Relaxed surfaces of SB2Ba (P4/nmm)

Miller indices refer to the conventional cell with roughly a = 4.3 Å, c = 24.2 Å. A slab's termination, or an adsorbate's site, needn't be the most stable one. Unless it was free, the lattice is the bulk crystal's, which may come from another functional.

A (001) slab (12 B, 6 Ba and 6 S atoms), relaxed in r2SCAN+rVV10:
24
Lattice="4.3339 0 0 0 4.3339 0 0 0 37.1726" pbc="T T F"
S 1.083 1.083 7.882
Ba 3.25 3.25 8.695
B 1.083 1.083 9.758
B 2.37 1.083 10.961
B 4.131 1.083 10.961
B 1.083 2.37 10.961
B 1.083 4.131 10.961
B 1.083 1.083 12.145
Ba 3.25 3.25 13.348
S 1.083 1.083 14.011
S 3.25 3.25 16.882
Ba 1.083 1.083 17.05
Ba 3.25 3.25 20.123
S 1.083 1.083 20.291
S 3.25 3.25 23.162
Ba 1.083 1.083 23.824
B 3.25 3.25 25.028
B 3.25 0.203 26.212
B 3.25 1.964 26.212
B 0.203 3.25 26.212
B 1.964 3.25 26.212
B 3.25 3.25 27.414
Ba 1.083 1.083 28.477
S 3.25 3.25 29.291

A (113) slab (48 B, 24 Ba and 24 S atoms), relaxed in r2SCAN+rVV10 with the first 40 atoms held:
96
Lattice="6.1291 0 0 3.0646 25.5627 0 0 0 26.6169" pbc="T T F"
B 2.154 15.157 11.18
B 3.975 15.157 11.18
Ba 6.129 17.641 11.162
Ba 3.065 1.281 11.424
S 3.065 18.344 11.433
B 3.975 24.292 11.417
B 8.283 24.292 11.417
S 6.129 1.901 11.664
S 6.129 11.538 12.094
Ba 3.065 12.158 12.333
B 5.218 14.71 12.34
B 7.04 14.71 12.34
S 6.129 20.658 12.325
Ba 3.065 21.36 12.595
B 5.218 23.845 12.577
B 7.04 23.845 12.577
S 3.065 4.578 12.695
Ba 6.129 4.735 12.756
B 6.129 13.279 12.765
B 6.129 22.404 12.998
B 6.129 15.495 13.619
Ba 3.065 7.601 13.861
S 6.129 7.759 13.921
B 6.129 24.621 13.852
B 5.218 14.055 14.04
B 7.04 14.055 14.04
Ba 3.065 16.539 14.021
Ba 6.129 0.178 14.284
S 6.129 17.242 14.292
B 5.218 23.19 14.276
B 7.04 23.19 14.276
S 3.065 0.799 14.523
S 3.065 10.435 14.953
Ba 6.129 11.056 15.192
B 2.154 13.607 15.2
B 3.975 13.607 15.2
S 3.065 19.555 15.184
B 3.975 22.743 15.437
B 8.283 22.743 15.437
Ba 6.129 20.258 15.455
Ba 3.065 10.035 7.98
S 3.065 2.941 8.082
S 6.129 10.299 8.119
S 6.129 19.371 8.076
B 6.129 17.595 8.174
B 3.065 1.172 8.375
Ba 3.065 18.656 8.364
Ba 6.129 2.272 8.567
B 5.343 16.206 8.63
B 6.916 16.206 8.63
B 5.328 25.399 8.879
B 6.931 25.399 8.879
S 3.065 12.651 9.243
Ba 6.129 13.274 9.357
B 2.175 15.804 9.496
B 3.954 15.804 9.496
S 3.065 21.733 9.451
S 6.129 5.455 9.731
Ba 6.129 22.552 9.672
B 3.957 24.928 9.729
B 8.301 24.928 9.729
Ba 3.065 5.622 9.79
B 3.065 14.368 9.909
B 3.065 23.476 10.137
S 3.065 8.624 10.731
Ba 6.129 8.673 10.733
B 3.065 16.59 10.788
B 6.129 0.147 11.017
B 3.065 12.19 15.6
B 3.065 21.309 15.829
Ba 3.065 3.664 15.884
S 6.129 3.712 15.886
B 3.065 14.423 16.48
B 3.065 23.531 16.708
Ba 6.129 6.714 16.827
S 3.065 6.882 16.886
B 2.172 12.971 16.888
B 3.957 12.971 16.888
Ba 6.129 15.347 16.945
B 3.954 22.095 17.121
B 8.305 22.095 17.121
S 3.065 16.167 17.166
Ba 6.129 24.626 17.26
S 3.065 25.249 17.374
B 5.328 12.5 17.737
B 6.931 12.5 17.737
Ba 3.065 10.065 18.049
B 5.343 21.693 17.987
B 6.916 21.693 17.987
B 6.129 11.165 18.242
Ba 3.065 19.243 18.253
B 6.129 20.304 18.443
S 3.065 2.038 18.498
S 6.129 9.396 18.534
S 6.129 18.529 18.541
Ba 6.129 2.301 18.637

A (112) slab (48 B, 24 Ba and 24 S atoms), relaxed in r2SCAN+rVV10 with the first 35 atoms held:
96
Lattice="6.1291 0 0 0 24.6271 0 0 0 27.5493" pbc="T T F"
B 2.154 1.273 11.683
B 3.975 1.273 11.683
B 3.065 18.181 11.924
Ba 0 19.265 12.202
S 0 7.231 12.274
Ba 3.065 7.394 12.316
S 3.065 19.994 12.39
B 2.154 16.799 12.509
B 3.975 16.799 12.509
B 0.911 0.964 12.887
B 5.218 0.964 12.887
S 0 22.396 13.007
Ba 0 10.369 13.08
S 3.065 10.532 13.122
Ba 3.065 23.125 13.194
B 0 24.209 13.473
B 0.911 16.49 13.713
B 5.218 16.49 13.713
S 0 13.311 13.836
Ba 3.065 13.955 14.002
B 0 1.882 14.064
B 0 15.118 14.301
Ba 3.065 3.045 14.363
S 0 3.689 14.528
B 0.911 0.51 14.651
B 5.218 0.51 14.651
B 0 17.418 14.892
S 3.065 6.468 15.242
Ba 3.065 18.502 15.17
Ba 0 6.631 15.284
S 0 19.231 15.358
B 0.911 16.037 15.477
B 5.218 16.037 15.477
B 2.154 0.201 15.856
B 3.975 0.201 15.856
S 0 15.264 7.559
S 0 5.176 8.008
Ba 3.065 15.888 8.15
Ba 3.065 4.471 8.442
B 0 3.433 8.455
B 0 16.74 8.598
S 0 20.672 8.976
B 0.805 2.149 9.064
B 5.324 2.149 9.064
S 3.065 7.962 9.227
Ba 0 8.113 9.229
B 0 18.871 9.167
Ba 3.065 20.119 9.337
B 0.966 17.603 9.628
B 5.163 17.603 9.628
B 2.17 1.731 9.942
B 3.959 1.731 9.942
Ba 3.065 11.046 10.043
S 3.065 23.156 10.024
S 0 11.186 10.079
Ba 0 24.014 10.134
B 3.065 0.336 10.504
S 3.065 14.108 10.711
B 2.168 17.269 10.773
B 3.961 17.269 10.773
Ba 0 14.727 10.957
B 3.065 2.643 11.132
B 3.065 15.878 11.339
Ba 0 3.921 11.484
S 3.065 4.469 11.526
S 3.065 21.61 16.004
Ba 0 22.31 16.051
Ba 3.065 9.585 16.228
S 0 9.769 16.307
B 3.065 23.442 16.4
B 2.145 15.769 16.64
B 3.984 15.769 16.64
S 3.065 12.597 16.77
B 3.065 1.124 17.025
Ba 0 13.073 16.973
B 3.065 14.387 17.211
Ba 0 2.226 17.442
S 3.065 2.897 17.51
B 2.176 24.367 17.591
B 3.953 24.367 17.591
B 3.065 16.727 17.81
Ba 0 17.877 18.19
S 0 5.68 18.294
Ba 3.065 5.747 18.333
S 3.065 18.526 18.296
B 2.169 15.321 18.397
B 3.96 15.321 18.397
B 0.791 24.028 18.478
B 5.338 24.028 18.478
Ba 3.065 21.744 19.089
B 0 22.709 19.071
Ba 0 8.599 19.228
S 3.065 8.66 19.155
B 0.771 15.1 19.154
B 5.358 15.1 19.154
S 0 20.958 19.418

A (212) slab (72 B, 36 Ba and 36 S atoms), relaxed in r2SCAN+rVV10:
144
Lattice="9.691 0 0 1.9382 24.1652 0 0 0 27.3204" pbc="T T F"
S 0.484 2.688 7.811
Ba 3.494 7.344 8.149
S 6.319 14.56 8.085
B 0.561 4.341 8.228
S 9.173 18.316 8.267
B 5.644 5.486 8.53
Ba 6.439 11.733 8.471
B 8.984 5.651 8.719
B 9.269 19.929 8.816
Ba 2.518 23.129 8.831
S 6.16 8.709 8.889
Ba 9.089 15.11 8.901
Ba 3.527 3.283 9.048
B 7.357 5.619 8.996
B 0.833 5.72 8.971
B 4.668 21.098 9.17
B 6.24 6.899 9.34
B 8.001 21.179 9.369
S 9.223 11.783 9.454
S 3.286 0.154 9.592
Ba 2.516 18.767 9.589
B 6.374 21.185 9.636
B 9.544 21.257 9.626
B 6.279 4.56 9.853
Ba 9.124 8.389 10.044
S 2.248 15.457 10.024
B 5.272 22.492 9.988
S 6.279 2.728 10.211
B 5.145 5.851 10.223
B 1.83 5.943 10.365
Ba 2.346 12.3 10.437
B 5.269 20.134 10.471
B 6.843 5.988 10.738
S 2.44 9.125 10.671
Ba 8.147 23.808 10.739
Ba 5.246 15.312 10.756
S 5.235 18.322 10.845
B 3.567 6.02 10.915
B 4.152 21.427 10.858
Ba 9.139 3.589 10.967
B 10.542 21.485 11.009
B 2.422 7.328 11.208
S 5.298 12.068 11.325
S 9.215 0.485 11.394
B 5.845 21.527 11.375
Ba 8.134 18.974 11.528
B 2.58 21.56 11.557
B 2.401 4.98 11.686
Ba 5.319 8.683 11.931
S 8.19 15.677 11.879
B 11.126 22.851 11.884
S 2.419 3.137 11.99
B 1.27 6.281 12.032
B 7.679 6.298 12.218
B 11.109 20.509 12.311
Ba 8.214 12.531 12.38
B 2.989 6.38 12.577
S 11.108 18.674 12.58
Ba 4.351 24.098 12.605
B 9.975 21.79 12.683
B 9.395 6.411 12.772
S 8.234 9.509 12.78
Ba 5.326 4.05 12.863
B 6.687 21.806 12.861
Ba 1.424 15.69 12.989
B 8.239 7.672 13.131
B 2.003 21.877 13.234
S 1.463 12.542 13.333
S 5.314 0.864 13.411
B 8.407 21.913 13.418
Ba 4.321 19.467 13.524
B 8.255 5.334 13.552
Ba 1.493 9.051 13.796
B 7.25 23.184 13.769
S 8.254 3.489 13.91
B 7.099 6.605 13.902
S 4.352 15.976 13.988
B 3.812 6.641 14.086
B 7.267 20.846 14.19
Ba 4.391 12.828 14.331
Ba 8.242 0.303 14.458
B 8.819 6.712 14.459
S 7.272 19.009 14.541
B 6.11 22.107 14.548
B 5.53 6.728 14.637
Ba 1.463 4.42 14.715
S 4.397 9.844 14.741
B 2.826 22.138 14.743
Ba 7.292 15.987 14.94
B 4.396 8.009 15.009
B 7.827 22.22 15.102
S 1.458 1.216 15.33
B 4.544 22.237 15.288
B 4.379 5.667 15.437
S 7.316 12.841 15.441
Ba 10.187 19.835 15.389
B 3.414 23.538 15.634
B 3.234 6.958 15.763
Ba 7.372 9.544 15.792
S 4.353 3.868 15.927
B 9.661 6.991 15.945
S 10.207 16.45 15.996
B 3.392 21.19 16.113
B 4.963 7.033 16.311
Ba 4.429 0.764 16.354
B 2.248 22.498 16.405
B 1.663 7.091 16.463
S 10.271 10.196 16.476
Ba 7.359 4.71 16.582
Ba 10.259 13.206 16.565
S 3.375 19.393 16.649
B 8.663 22.53 16.582
B 10.237 8.384 16.85
Ba 3.469 16.218 16.883
B 3.984 22.575 16.955
S 7.288 1.625 17.109
B 10.361 22.667 17.097
B 0.543 6.026 17.333
S 3.567 13.06 17.297
Ba 6.382 20.129 17.277
B 9.226 23.958 17.467
S 0.59 4.199 17.729
B 5.962 7.261 17.694
B 9.131 7.333 17.684
Ba 3.299 9.751 17.732
S 6.283 16.735 17.867
B 7.504 7.339 17.951
B 9.265 21.619 17.981
B 1.147 7.42 18.15
Ba 0.35 1.07 18.272
B 4.981 22.798 18.349
B 8.148 22.899 18.324
Ba 6.417 13.408 18.419
S 9.345 19.809 18.431
Ba 3.296 5.389 18.49
B 6.237 8.588 18.505
B 6.522 22.867 18.601
Ba 9.067 16.785 18.849
B 9.862 23.032 18.79
B 3.315 0.012 19.093
S 6.332 10.202 19.053
S 9.186 13.958 19.236
Ba 2.321 21.174 19.172
S 3.393 1.665 19.509

A (210) slab (72 B, 36 Ba and 36 S atoms), relaxed in r2SCAN+rVV10:
144
Lattice="9.691 0 0 0 23.8522 0 0 0 27.2464" pbc="T T F"
S 2.606 1.867 7.822
S 2.555 6.977 7.859
Ba 2.539 10.388 8.046
S 2.488 13.471 8.094
B 4.712 19.495 8.221
Ba 2.522 17.098 8.277
Ba 2.5 21.573 8.256
B 2.354 3.511 8.394
B 2.331 5.296 8.429
B 8.056 19.492 8.352
B 6.427 19.513 8.689
B 9.534 19.478 8.753
S 5.268 10.145 9.096
Ba 5.32 13.423 9.122
B 1.153 4.387 9.19
Ba 5.383 6.649 9.245
S 5.206 22.603 9.237
Ba 5.423 2.052 9.294
B 7.603 4.323 9.305
S 5.284 16.448 9.269
B 5.313 18.308 9.294
B 5.298 20.728 9.274
B 9.291 4.334 9.786
B 2.847 4.392 9.75
B 4.15 19.503 9.904
B 0.868 19.492 10.041
Ba 8.105 10.423 10.208
Ba 8.156 17.077 10.22
Ba 8.124 21.869 10.225
S 8.187 1.246 10.33
S 8.153 7.394 10.293
S 8.137 13.556 10.252
B 8.194 3.107 10.356
B 8.178 5.538 10.355
B 5.86 19.524 10.438
B 2.598 19.506 10.625
S 1.434 10.175 10.876
B 7.034 4.324 10.977
Ba 1.405 13.434 10.958
S 1.445 22.577 11.028
Ba 1.412 1.963 11.097
B 3.751 4.33 11.138
Ba 1.39 6.831 11.062
S 1.45 16.467 11.116
B 1.452 18.33 11.207
B 1.449 20.706 11.176
B 8.735 4.33 11.506
B 5.479 4.324 11.694
B 0.297 19.52 11.763
B 6.694 19.527 11.972
S 4.337 7.367 12.147
Ba 4.323 10.393 12.137
S 4.338 13.554 12.098
S 4.345 1.262 12.155
B 4.333 3.126 12.24
B 4.337 5.511 12.245
Ba 4.365 17.126 12.164
Ba 4.356 21.857 12.154
B 2.041 19.527 12.334
B 8.419 19.526 12.517
B 3.186 4.323 12.832
B 9.587 4.325 13.019
S 7.24 10.279 13.136
B 7.268 18.34 13.116
B 7.268 20.725 13.116
Ba 7.264 1.985 13.216
Ba 7.255 6.725 13.19
Ba 7.245 13.458 13.183
S 7.26 16.475 13.176
S 7.249 22.598 13.168
B 4.902 4.322 13.399
B 1.62 4.325 13.561
B 6.133 19.527 13.686
B 2.851 19.531 13.847
Ba 0.489 21.867 14.03
S 0.503 1.254 14.078
B 0.485 3.127 14.131
B 0.484 5.512 14.131
S 0.492 7.378 14.07
Ba 0.508 10.394 14.064
S 0.512 13.573 14.111
Ba 0.497 17.127 14.056
B 7.857 19.527 14.227
B 4.567 19.529 14.414
B 9.025 4.326 14.729
B 5.712 4.325 14.913
B 3.416 18.341 15.001
B 3.42 20.726 15.007
Ba 3.397 1.995 15.092
Ba 3.387 6.726 15.082
S 3.414 10.298 15.148
Ba 3.43 13.459 15.109
S 3.415 16.485 15.1
S 3.407 22.59 15.092
B 1.059 4.325 15.275
B 7.456 4.332 15.483
B 2.274 19.528 15.552
B 8.709 19.522 15.741
B 6.301 5.522 16.039
B 6.304 3.146 16.07
S 6.303 7.385 16.131
B 4.002 19.522 16.108
Ba 6.341 21.89 16.15
S 6.307 1.275 16.218
Ba 6.362 17.022 16.184
Ba 6.348 10.418 16.289
B 0.718 19.528 16.27
S 6.318 13.677 16.371
B 5.155 4.346 16.622
B 1.893 4.329 16.809
B 9.265 18.314 16.892
B 9.25 20.745 16.891
S 9.257 22.606 16.916
Ba 9.32 1.984 17.022
Ba 9.288 6.775 17.026
S 9.307 10.296 16.994
Ba 9.339 13.429 17.038
S 9.29 16.459 16.953
B 6.884 4.36 17.205
B 3.602 4.35 17.342
B 4.906 19.46 17.496
B 8.152 19.518 17.461
B 0.15 19.529 17.942
S 2.547 1.249 18.01
B 2.455 3.124 17.972
B 2.439 5.544 17.952
S 2.469 7.404 17.977
Ba 2.37 17.203 18.001
Ba 2.33 21.8 17.953
Ba 2.433 10.429 18.124
B 6.6 19.465 18.057
S 2.485 13.707 18.151
B 7.91 4.374 18.494
B 1.326 4.339 18.558
B 5.422 18.557 18.817
B 9.388 4.36 18.894
B 5.399 20.341 18.853
Ba 5.253 2.28 18.99
B 3.041 4.357 19.026
Ba 5.231 6.754 18.97
S 5.265 10.382 19.152
Ba 5.214 13.464 19.2
S 5.198 16.875 19.387
S 5.147 21.985 19.425

A (111) slab (48 B, 24 Ba and 24 S atoms), relaxed in r2SCAN+rVV10:
96
Lattice="6.1291 0 0 3.0646 24.0483 0 0 0 27.6423" pbc="T T F"
S 6.129 1.624 7.571
Ba 3.065 2.249 8.088
S 6.129 7.045 8.225
B 6.129 3.194 8.465
B 5.359 19.418 8.564
B 6.899 19.418 8.564
B 6.129 5.3 8.744
Ba 3.065 6.625 8.765
Ba 6.129 10.098 8.915
S 3.065 9.899 8.974
Ba 3.065 13.145 9.288
S 6.129 13.232 9.316
B 0.978 4.148 9.399
B 5.151 4.148 9.399
B 3.961 19.323 9.352
B 8.297 19.323 9.352
S 3.065 16.172 9.758
Ba 6.129 16.713 9.783
B 3.065 18.006 10.085
B 3.065 20.394 10.431
B 2.181 3.931 10.565
B 3.948 3.931 10.565
Ba 6.129 21.566 10.564
S 3.065 22.234 10.695
S 3.065 0.767 10.803
Ba 6.129 1.478 11
B 3.985 19.068 11.145
B 8.274 19.068 11.145
B 3.065 2.591 11.263
B 3.065 4.93 11.67
Ba 6.129 6.094 11.709
S 3.065 6.78 11.846
S 6.129 9.566 11.989
Ba 3.065 9.766 12.098
B 2.14 3.617 12.335
B 3.99 3.617 12.335
B 5.218 18.912 12.332
B 7.04 18.912 12.332
Ba 6.129 12.772 12.42
S 3.065 12.911 12.389
S 6.129 15.768 12.791
Ba 3.065 16.424 12.861
B 6.129 17.616 13.049
B 6.129 19.97 13.393
B 0.903 3.438 13.525
B 5.226 3.438 13.525
Ba 3.065 21.088 13.587
S 6.129 21.816 13.71
S 6.129 0.28 13.933
Ba 3.065 1.008 14.055
B 5.226 18.658 14.117
B 7.032 18.658 14.117
B 6.129 2.126 14.25
B 6.129 4.48 14.593
Ba 3.065 5.671 14.782
S 6.129 6.328 14.851
Ba 6.129 9.324 15.222
B 0.911 3.183 15.31
B 5.218 3.183 15.31
S 3.065 9.185 15.253
B 3.99 18.479 15.308
B 8.269 18.479 15.308
Ba 3.065 12.33 15.545
S 6.129 12.53 15.653
S 3.065 15.315 15.797
Ba 6.129 16.002 15.933
B 3.065 17.165 15.973
B 3.065 19.505 16.379
B 2.144 3.028 16.497
B 3.985 3.028 16.497
Ba 6.129 20.617 16.642
S 3.065 21.329 16.839
S 6.129 23.91 16.947
Ba 6.129 0.529 17.079
B 3.948 18.164 17.077
B 8.31 18.164 17.077
B 3.065 1.702 17.211
B 3.065 4.09 17.557
Ba 6.129 5.383 17.859
S 3.065 5.923 17.884
B 5.151 17.947 18.243
B 7.107 17.947 18.243
B 2.168 2.772 18.29
B 3.961 2.772 18.29
S 6.129 8.864 18.326
Ba 3.065 8.951 18.354
Ba 6.129 11.998 18.727
S 3.065 12.197 18.669
Ba 3.065 15.471 18.877
B 6.129 16.795 18.899
B 0.77 2.677 19.079
B 5.359 2.677 19.079
B 6.129 18.902 19.177
S 6.129 15.051 19.417
Ba 3.065 19.847 19.554
S 6.129 20.471 20.072

A (214) slab (72 B, 36 Ba and 36 S atoms), relaxed in r2SCAN+rVV10:
144
Lattice="9.691 0 0 3.8764 25.0806 0 0 0 26.8875" pbc="T T F"
Ba 3.524 15.172 7.734
Ba 12.259 24.056 8.149
Ba 7.392 8.046 8.247
S 9.232 19.28 8.321
S 4.386 3.35 8.514
S 6.189 15.721 8.647
B 9.245 20.978 8.602
S 1.329 0.351 8.74
B 4.461 5.037 8.722
S 9.971 9.494 8.847
S 3.527 12.437 8.759
B 4.677 22.172 8.779
B 9.529 6.223 8.883
B 8.009 22.273 8.944
B 3.161 6.415 9.056
B 6.379 22.336 9.219
B 9.551 22.415 9.2
B 1.537 6.421 9.322
B 4.703 6.502 9.276
B 5.273 23.688 9.376
B 10.101 7.748 9.494
Ba 12.21 20.055 9.525
Ba 9.003 16.312 9.626
Ba 7.432 4.124 9.682
Ba 6.398 12.903 9.745
Ba 3.231 9.393 9.783
Ba 4.221 0.001 9.879
S 12.067 16.648 10.154
B 5.279 21.422 10.211
B 10.157 5.467 10.313
S 7.225 0.98 10.379
B 4.164 22.76 10.4
B 9.016 6.788 10.506
S 6.283 10.023 10.546
B 10.551 22.863 10.521
B 5.697 6.864 10.642
S 9.154 13.463 10.799
S 5.245 19.676 10.822
S 10.145 3.718 10.945
B 5.848 22.937 10.894
B 10.707 6.996 10.996
B 12.28 23.023 11.056
B 7.436 7.018 11.173
B 11.123 24.353 11.169
B 6.283 8.332 11.301
Ba 2.39 13.561 11.427
Ba 5.268 16.782 11.48
Ba 8.133 20.496 11.451
Ba 3.315 4.656 11.552
Ba 0.47 0.64 11.704
Ba 9.193 9.769 11.808
B 11.121 22.099 11.959
B 6.276 6.077 12.072
B 9.981 23.413 12.129
B 5.139 7.41 12.251
B 6.694 23.445 12.312
S 3.4 1.63 12.361
B 1.853 7.481 12.425
S 8.2 17.307 12.401
S 2.422 10.724 12.469
S 5.322 13.791 12.545
S 11.129 20.312 12.493
S 6.294 4.296 12.607
B 11.701 23.603 12.657
B 6.856 7.584 12.778
B 8.413 23.634 12.842
B 3.573 7.659 12.956
B 7.264 24.944 12.997
B 2.424 8.965 13.107
Ba 11.173 17.379 13.343
Ba 4.347 21.259 13.303
Ba 9.193 5.356 13.378
Ba 6.312 1.234 13.51
Ba 8.209 14.292 13.544
Ba 5.344 10.412 13.584
B 7.267 22.706 13.78
B 2.427 6.727 13.89
B 6.118 24.012 13.931
B 1.278 8.037 14.046
B 12.526 24.087 14.11
B 7.682 8.068 14.231
S 9.211 2.295 14.28
S 4.369 17.88 14.343
S 8.253 11.359 14.395
S 7.269 20.947 14.418
S 2.414 4.96 14.526
S 11.182 14.364 14.486
B 7.838 24.19 14.463
B 2.997 8.226 14.575
B 4.552 24.261 14.637
B 9.23 0.513 14.816
B 9.401 8.258 14.759
B 8.261 9.572 14.929
Ba 10.189 21.902 15.08
Ba 5.345 5.951 15.184
Ba 2.5 1.934 15.335
Ba 11.249 11.175 15.436
Ba 4.423 14.889 15.407
Ba 7.301 18.11 15.461
B 13.099 23.339 15.586
B 8.259 7.318 15.719
B 11.946 24.653 15.714
B 7.102 8.648 15.831
S 5.36 2.873 15.942
B 8.675 24.675 15.891
B 3.843 8.734 15.994
S 4.446 11.995 16.065
S 10.228 18.208 16.089
B 3.994 24.807 16.245
S 3.408 21.648 16.342
B 8.831 8.808 16.367
B 10.366 24.883 16.381
S 8.28 5.61 16.508
B 5.527 8.911 16.487
B 5.348 1.124 16.574
B 4.412 10.249 16.677
S 7.315 15.023 16.733
Ba 1.594 6.59 17.009
Ba 3.293 18.768 17.142
Ba 6.46 22.278 17.105
Ba 8.074 2.467 17.205
Ba 10.379 15.359 17.261
Ba 7.172 11.616 17.362
B 9.281 23.923 17.393
B 4.418 7.983 17.511
B 1.111 0.089 17.611
B 4.278 0.169 17.565
B 3.312 9.335 17.668
B 9.831 9.256 17.688
B 2.654 0.176 17.832
B 1.682 9.398 17.944
B 5.977 0.367 18.004
S 9.411 22.177 18.04
S 4.486 6.239 18.148
B 5.014 9.499 18.108
S 6.164 19.234 18.129
B 1.353 1.553 18.166
S 3.503 15.95 18.24
B 10.137 10.693 18.286
S 1.429 3.24 18.374
S 10.15 12.391 18.567
Ba 11.99 23.625 18.64
Ba 7.124 7.615 18.739
Ba 6.167 16.499 19.154

A (110) slab (48 B, 24 Ba and 24 S atoms), relaxed in r2SCAN+rVV10 with the first 28 atoms held:
96
Lattice="6.1291 0 0 0 23.8522 0 0 0 27.1476" pbc="T T F"
B 2.154 4.304 11.875
B 3.975 4.304 11.875
B 0.911 19.548 11.875
B 5.218 19.548 11.875
B 0.911 4.304 13.118
B 5.218 4.304 13.118
B 2.154 19.548 13.118
B 3.975 19.548 13.118
S 0 1.24 14.029
Ba 3.065 1.993 14.029
B 0 3.112 14.029
B 0 5.487 14.029
Ba 3.065 6.688 14.029
S 0 7.353 14.029
S 3.065 10.222 14.029
Ba 0 10.39 14.029
Ba 3.065 13.462 14.029
S 0 13.631 14.029
S 3.065 16.499 14.029
Ba 0 17.164 14.029
B 3.065 18.365 14.029
B 3.065 20.74 14.029
Ba 0 21.859 14.029
S 3.065 22.612 14.029
B 0.911 4.304 14.94
B 5.218 4.304 14.94
B 2.154 19.548 14.94
B 3.975 19.548 14.94
S 0 7.122 7.479
S 3.065 16.731 7.479
S 0 1.446 7.572
S 3.065 22.406 7.572
S 3.065 10.237 7.726
Ba 0 10.34 7.694
Ba 3.065 13.512 7.694
S 0 13.615 7.726
Ba 3.065 6.678 7.941
Ba 0 17.174 7.941
Ba 3.065 2.035 7.969
Ba 0 21.817 7.969
B 0 3.189 8.149
B 0 5.4 8.114
B 3.065 18.452 8.114
B 3.065 20.664 8.149
B 0.988 4.309 8.866
B 5.141 4.309 8.866
B 2.077 19.543 8.866
B 4.053 19.543 8.866
B 2.181 4.309 10.076
B 3.949 4.309 10.076
B 0.884 19.544 10.076
B 5.245 19.544 10.076
S 0 10.207 10.786
S 3.065 13.645 10.786
S 3.065 1.235 10.914
Ba 0 6.637 10.931
S 3.065 7.356 10.927
Ba 3.065 10.404 10.854
Ba 0 13.448 10.854
S 0 16.497 10.927
Ba 3.065 17.215 10.931
S 0 22.617 10.914
Ba 0 2.039 10.967
B 3.065 3.11 10.996
B 3.065 5.491 11.001
B 0 18.361 11.001
B 0 20.742 10.996
Ba 3.065 21.814 10.967
B 2.144 4.323 16.133
B 3.985 4.323 16.133
B 0.92 19.529 16.133
B 5.209 19.529 16.133
B 3.065 3.125 17.04
B 3.065 5.531 17.019
B 0 18.321 17.019
B 0 20.727 17.04
S 3.065 1.273 17.07
Ba 0 1.898 17.107
Ba 0 6.886 17.14
S 3.065 7.383 17.06
S 0 16.469 17.06
Ba 3.065 16.966 17.14
Ba 3.065 21.955 17.107
S 0 22.579 17.07
S 0 10.268 17.15
Ba 3.065 10.416 17.175
Ba 0 13.436 17.175
S 3.065 13.584 17.15
B 2.169 4.342 17.945
B 3.96 4.342 17.945
B 0.895 19.51 17.945
B 5.234 19.51 17.945
B 0.771 4.367 18.732
B 5.358 4.367 18.732
B 2.294 19.485 18.732
B 3.835 19.485 18.732
